Relaxed structures from a DFT study of Si2H6 adsorbed on Ru(0001), with a full layer of H in fcc hollows

They can include metastable forms and reference structures, such as a clean host or a free molecule. Learned potentials proposed many of the starting structures, and made any amorphous part.

A slab (H22Ru64Si2), relaxed in r2SCAN+rVV10 with the first 32 atoms held:
88
Lattice="10.788 0 0 -5.394 9.3427 0 0 0 28" pbc="T T F"
Ru 0 1.557 5
Ru 2.697 1.557 5
Ru 5.394 1.557 5
Ru 8.091 1.557 5
Ru -1.349 3.893 5
Ru 1.349 3.893 5
Ru 4.045 3.893 5
Ru 6.743 3.893 5
Ru -2.697 6.229 5
Ru 0 6.229 5
Ru 2.697 6.229 5
Ru 5.394 6.229 5
Ru -4.045 8.564 5
Ru -1.349 8.564 5
Ru 1.349 8.564 5
Ru 4.045 8.564 5
Ru 1.349 0.779 7.126
Ru 4.045 0.779 7.126
Ru 6.743 0.779 7.126
Ru 9.44 0.779 7.126
Ru 0 3.114 7.126
Ru 2.697 3.114 7.126
Ru 5.394 3.114 7.126
Ru 8.091 3.114 7.126
Ru -1.349 5.45 7.126
Ru 1.349 5.45 7.126
Ru 4.045 5.45 7.126
Ru 6.743 5.45 7.126
Ru -2.697 7.786 7.126
Ru 0 7.786 7.126
Ru 2.697 7.786 7.126
Ru 5.394 7.786 7.126
Ru 0.005 1.554 9.234
Ru 2.702 1.554 9.232
Ru 5.399 1.555 9.232
Ru 8.097 1.555 9.231
Ru -1.343 3.889 9.23
Ru 1.353 3.89 9.233
Ru 4.051 3.89 9.232
Ru 6.748 3.89 9.233
Ru -2.693 6.225 9.232
Ru 0.005 6.226 9.233
Ru 2.702 6.226 9.233
Ru 5.399 6.226 9.232
Ru -4.04 8.562 9.232
Ru -1.343 8.561 9.232
Ru 1.354 8.562 9.232
Ru 4.05 8.562 9.232
Ru 1.356 0.774 11.336
Ru 4.053 0.774 11.337
Ru 6.75 0.774 11.337
Ru 9.447 0.774 11.338
Ru 0.007 3.111 11.338
Ru 2.704 3.111 11.337
Ru 5.402 3.111 11.337
Ru 8.1 3.11 11.337
Ru -1.34 5.444 11.336
Ru 1.356 5.446 11.338
Ru 4.053 5.445 11.337
Ru 6.75 5.445 11.337
Ru -2.69 7.781 11.337
Ru 0.009 7.781 11.335
Ru 2.704 7.781 11.338
Ru 5.402 7.781 11.337
H 5.406 0.004 12.368
H -1.336 2.329 12.375
H 1.357 2.341 12.368
H 4.057 2.329 12.369
H 6.753 2.33 12.373
H -2.687 4.667 12.374
H 0.009 4.667 12.375
H 2.708 4.666 12.374
H 5.405 4.665 12.374
H -4.037 7.004 12.373
H -1.342 6.994 12.362
H 1.361 7 12.375
H 4.057 7.002 12.373
H -2.673 9.329 12.371
H 2.706 9.337 12.374
H 5.394 9.331 12.369
H 1.261 0.717 14.604
H -0.483 8.214 14.688
H 3.324 1.916 14.945
H -2.569 7.024 14.907
Si 2.474 0.809 15.457
Si -1.74 8.12 15.474
H 2.047 1.146 16.84
H -1.388 7.765 16.874

A slab (H22Ru64Si2), relaxed in r2SCAN+rVV10 with the first 32 atoms held:
88
Lattice="10.788 0 0 -5.394 9.3427 0 0 0 28" pbc="T T F"
Ru 0 1.557 5
Ru 2.697 1.557 5
Ru 5.394 1.557 5
Ru 8.091 1.557 5
Ru -1.349 3.893 5
Ru 1.349 3.893 5
Ru 4.045 3.893 5
Ru 6.743 3.893 5
Ru -2.697 6.229 5
Ru 0 6.229 5
Ru 2.697 6.229 5
Ru 5.394 6.229 5
Ru -4.045 8.564 5
Ru -1.349 8.564 5
Ru 1.349 8.564 5
Ru 4.045 8.564 5
Ru 1.349 0.779 7.126
Ru 4.045 0.779 7.126
Ru 6.743 0.779 7.126
Ru 9.44 0.779 7.126
Ru 0 3.114 7.126
Ru 2.697 3.114 7.126
Ru 5.394 3.114 7.126
Ru 8.091 3.114 7.126
Ru -1.349 5.45 7.126
Ru 1.349 5.45 7.126
Ru 4.045 5.45 7.126
Ru 6.743 5.45 7.126
Ru -2.697 7.786 7.126
Ru 0 7.786 7.126
Ru 2.697 7.786 7.126
Ru 5.394 7.786 7.126
Ru 0.005 1.554 9.232
Ru 2.702 1.554 9.232
Ru 5.399 1.555 9.232
Ru 8.096 1.554 9.231
Ru -1.343 3.89 9.233
Ru 1.354 3.89 9.232
Ru 4.051 3.89 9.232
Ru 6.747 3.89 9.231
Ru -2.692 6.226 9.233
Ru 0.005 6.226 9.232
Ru 2.702 6.226 9.231
Ru 5.399 6.226 9.231
Ru -4.04 8.561 9.232
Ru -1.343 8.562 9.233
Ru 1.354 8.561 9.232
Ru 4.05 8.562 9.234
Ru 1.356 0.773 11.337
Ru 4.053 0.775 11.337
Ru 6.75 0.775 11.337
Ru 9.447 0.773 11.336
Ru 0.008 3.111 11.337
Ru 2.705 3.11 11.337
Ru 5.402 3.11 11.337
Ru 8.099 3.109 11.337
Ru -1.339 5.447 11.336
Ru 1.356 5.446 11.338
Ru 4.054 5.446 11.337
Ru 6.748 5.447 11.335
Ru -2.69 7.781 11.338
Ru 0.008 7.781 11.338
Ru 2.704 7.781 11.338
Ru 5.402 7.782 11.338
H -1.342 2.343 12.366
H 1.362 2.329 12.368
H 4.056 2.331 12.374
H 6.755 2.329 12.374
H 0.019 4.662 12.372
H 2.707 4.666 12.373
H 5.404 4.665 12.373
H 8.092 4.662 12.357
H -4.034 7 12.376
H -1.339 7.007 12.373
H 1.358 7 12.374
H 4.055 7.003 12.374
H -5.38 9.335 12.373
H -2.687 9.337 12.374
H 0.011 9.337 12.373
H 2.701 9.332 12.37
H 9.086 1.056 14.713
H -1.447 5.182 14.674
H 0.366 2.289 14.835
H 7.267 3.97 14.88
Si -0.972 2.115 15.458
Si -2.163 4.142 15.459
H -0.781 1.654 16.858
H -2.307 4.629 16.856

A slab (H22Ru64Si2), relaxed in r2SCAN+rVV10 with the first 32 atoms held:
88
Lattice="10.788 0 0 -5.394 9.3427 0 0 0 28" pbc="T T F"
Ru 0 1.557 5
Ru 2.697 1.557 5
Ru 5.394 1.557 5
Ru 8.091 1.557 5
Ru -1.349 3.893 5
Ru 1.349 3.893 5
Ru 4.045 3.893 5
Ru 6.743 3.893 5
Ru -2.697 6.229 5
Ru 0 6.229 5
Ru 2.697 6.229 5
Ru 5.394 6.229 5
Ru -4.045 8.564 5
Ru -1.349 8.564 5
Ru 1.349 8.564 5
Ru 4.045 8.564 5
Ru 1.349 0.779 7.126
Ru 4.045 0.779 7.126
Ru 6.743 0.779 7.126
Ru 9.44 0.779 7.126
Ru 0 3.114 7.126
Ru 2.697 3.114 7.126
Ru 5.394 3.114 7.126
Ru 8.091 3.114 7.126
Ru -1.349 5.45 7.126
Ru 1.349 5.45 7.126
Ru 4.045 5.45 7.126
Ru 6.743 5.45 7.126
Ru -2.697 7.786 7.126
Ru 0 7.786 7.126
Ru 2.697 7.786 7.126
Ru 5.394 7.786 7.126
Ru 0.006 1.554 9.232
Ru 2.702 1.554 9.234
Ru 5.399 1.555 9.23
Ru 8.096 1.555 9.232
Ru -1.344 3.89 9.232
Ru 1.354 3.89 9.233
Ru 4.051 3.89 9.231
Ru 6.748 3.89 9.234
Ru -2.692 6.226 9.232
Ru 0.005 6.226 9.233
Ru 2.702 6.226 9.232
Ru 5.4 6.225 9.23
Ru -4.04 8.562 9.232
Ru -1.343 8.561 9.233
Ru 1.354 8.562 9.232
Ru 4.05 8.561 9.232
Ru 1.356 0.775 11.336
Ru 4.055 0.775 11.337
Ru 6.75 0.774 11.337
Ru 9.447 0.775 11.337
Ru 0.008 3.109 11.337
Ru 2.705 3.111 11.338
Ru 5.401 3.11 11.337
Ru 8.1 3.11 11.338
Ru -1.341 5.446 11.337
Ru 1.357 5.446 11.338
Ru 4.053 5.444 11.334
Ru 6.751 5.445 11.336
Ru -2.689 7.78 11.337
Ru 0.009 7.781 11.338
Ru 2.704 7.781 11.337
Ru 5.403 7.782 11.337
H -1.336 2.327 12.376
H 1.359 2.34 12.37
H 4.054 2.328 12.375
H 6.753 2.33 12.372
H -2.687 4.666 12.374
H 0.01 4.665 12.373
H 2.708 4.666 12.374
H 5.406 4.664 12.37
H -4.038 7.004 12.373
H -1.336 7 12.373
H 1.36 7.002 12.375
H 4.056 7.003 12.361
H -2.675 9.336 12.363
H 0.01 9.336 12.374
H 2.707 9.339 12.372
H 5.392 9.326 12.368
H 1.267 0.751 14.572
H 5.213 6.295 14.694
H -2.708 8.186 14.968
H 3.798 8.227 14.99
Si 4.999 7.519 15.507
Si -3.905 8.921 15.457
H 1.771 0.079 16.828
H 4.733 7.105 16.909

A slab (H22Ru64Si2), relaxed in rev-vdW-DF2 with the first 32 atoms held:
88
Lattice="10.8452 0 0 -5.4226 9.3922 0 0 0 28.1484" pbc="T T F"
Ru 0 1.565 5.027
Ru 2.711 1.565 5.027
Ru 5.423 1.565 5.027
Ru 8.134 1.565 5.027
Ru -1.356 3.914 5.027
Ru 1.356 3.914 5.027
Ru 4.066 3.914 5.027
Ru 6.779 3.914 5.027
Ru -2.711 6.262 5.027
Ru 0 6.262 5.027
Ru 2.711 6.262 5.027
Ru 5.423 6.262 5.027
Ru -4.066 8.609 5.027
Ru -1.356 8.609 5.027
Ru 1.356 8.609 5.027
Ru 4.066 8.609 5.027
Ru 1.356 0.783 7.164
Ru 4.066 0.783 7.164
Ru 6.779 0.783 7.164
Ru 9.49 0.783 7.164
Ru 0 3.131 7.164
Ru 2.711 3.131 7.164
Ru 5.423 3.131 7.164
Ru 8.134 3.131 7.164
Ru -1.356 5.479 7.164
Ru 1.356 5.479 7.164
Ru 4.066 5.479 7.164
Ru 6.779 5.479 7.164
Ru -2.711 7.827 7.164
Ru 0 7.827 7.164
Ru 2.711 7.827 7.164
Ru 5.423 7.827 7.164
Ru 0.005 1.562 9.28
Ru 2.716 1.563 9.281
Ru 5.428 1.563 9.28
Ru 8.139 1.563 9.28
Ru -1.351 3.911 9.279
Ru 1.361 3.911 9.279
Ru 4.072 3.91 9.281
Ru 6.783 3.911 9.281
Ru -2.707 6.259 9.28
Ru 0.005 6.259 9.28
Ru 2.717 6.259 9.28
Ru 5.428 6.258 9.279
Ru -4.062 8.607 9.282
Ru -1.35 8.607 9.281
Ru 1.361 8.607 9.281
Ru 4.072 8.607 9.282
Ru 1.363 0.779 11.394
Ru 4.073 0.779 11.396
Ru 6.786 0.779 11.396
Ru 9.496 0.779 11.394
Ru 0.007 3.126 11.394
Ru 2.719 3.127 11.395
Ru 5.43 3.127 11.397
Ru 8.14 3.127 11.395
Ru -1.349 5.476 11.394
Ru 1.363 5.476 11.394
Ru 4.073 5.475 11.396
Ru 6.785 5.475 11.396
Ru -2.704 7.823 11.397
Ru 0.007 7.822 11.397
Ru 2.718 7.823 11.397
Ru 5.43 7.822 11.396
H 4.074 2.343 12.443
H 6.79 2.343 12.443
H -1.342 2.351 12.439
H 1.361 2.352 12.438
H -2.704 4.69 12.44
H 0.009 4.687 12.43
H 2.722 4.69 12.44
H 5.432 4.691 12.44
H -4.058 7.04 12.442
H -1.346 7.038 12.443
H 1.365 7.038 12.443
H 4.077 7.04 12.442
H -5.414 9.379 12.433
H -2.699 9.385 12.441
H 0.009 9.387 12.44
H 2.718 9.385 12.441
H 1.219 0.912 14.837
H 9.642 0.931 14.878
H -1.155 4.364 14.932
H 1.269 4.342 14.966
Si 0.024 1.44 15.563
Si 0.042 3.799 15.623
H 0.044 0.901 16.956
H 0.026 4.261 17.044

A slab (H22Ru64Si2), relaxed in vdW-DF2 with the first 32 atoms held:
88
Lattice="11.1785 0 0 -5.5893 9.6809 0 0 0 29.0136" pbc="T T F"
Ru 0 1.613 5.181
Ru 2.795 1.613 5.181
Ru 5.589 1.613 5.181
Ru 8.384 1.613 5.181
Ru -1.398 4.034 5.181
Ru 1.398 4.034 5.181
Ru 4.191 4.034 5.181
Ru 6.987 4.034 5.181
Ru -2.795 6.455 5.181
Ru 0 6.455 5.181
Ru 2.795 6.455 5.181
Ru 5.589 6.455 5.181
Ru -4.191 8.874 5.181
Ru -1.398 8.874 5.181
Ru 1.398 8.874 5.181
Ru 4.191 8.874 5.181
Ru 1.398 0.807 7.384
Ru 4.191 0.807 7.384
Ru 6.987 0.807 7.384
Ru 9.782 0.807 7.384
Ru 0 3.227 7.384
Ru 2.795 3.227 7.384
Ru 5.589 3.227 7.384
Ru 8.384 3.227 7.384
Ru -1.398 5.647 7.384
Ru 1.398 5.647 7.384
Ru 4.191 5.647 7.384
Ru 6.987 5.647 7.384
Ru -2.795 8.068 7.384
Ru 0 8.068 7.384
Ru 2.795 8.068 7.384
Ru 5.589 8.068 7.384
Ru 0.006 1.61 9.564
Ru 2.8 1.61 9.566
Ru 5.595 1.61 9.566
Ru 8.39 1.61 9.565
Ru -1.392 4.031 9.564
Ru 1.404 4.031 9.565
Ru 4.198 4.031 9.566
Ru 6.992 4.031 9.567
Ru -2.789 6.451 9.566
Ru 0.006 6.451 9.566
Ru 2.801 6.451 9.566
Ru 5.595 6.451 9.565
Ru -4.186 8.871 9.567
Ru -1.392 8.871 9.567
Ru 1.403 8.871 9.567
Ru 4.197 8.871 9.567
Ru 1.404 0.802 11.744
Ru 4.198 0.803 11.748
Ru 6.994 0.803 11.747
Ru 9.787 0.803 11.746
Ru 0.006 3.223 11.742
Ru 2.802 3.224 11.747
Ru 5.595 3.223 11.747
Ru 8.39 3.223 11.746
Ru -1.392 5.645 11.743
Ru 1.405 5.644 11.746
Ru 4.198 5.644 11.747
Ru 6.994 5.644 11.747
Ru -2.788 8.064 11.748
Ru 0.007 8.063 11.748
Ru 2.801 8.064 11.748
Ru 5.596 8.064 11.748
H -1.386 2.422 12.769
H 1.402 2.425 12.76
H 4.196 2.417 12.771
H 6.995 2.418 12.77
H 0.012 4.83 12.759
H 2.801 4.836 12.77
H 5.596 4.838 12.769
H 8.385 4.834 12.766
H -4.185 7.257 12.771
H -1.39 7.259 12.77
H 1.402 7.256 12.771
H 4.199 7.258 12.77
H -5.586 9.674 12.766
H -2.787 9.677 12.77
H 0.007 9.677 12.769
H 2.801 9.677 12.77
H 0.932 1.537 15.226
H -1.357 4.85 15.21
H 9.748 1.4 15.658
H 0.991 4.979 15.718
Si -0.155 2.003 16.121
Si -0.299 4.372 16.132
H 0.129 1.512 17.491
H -0.625 4.847 17.499
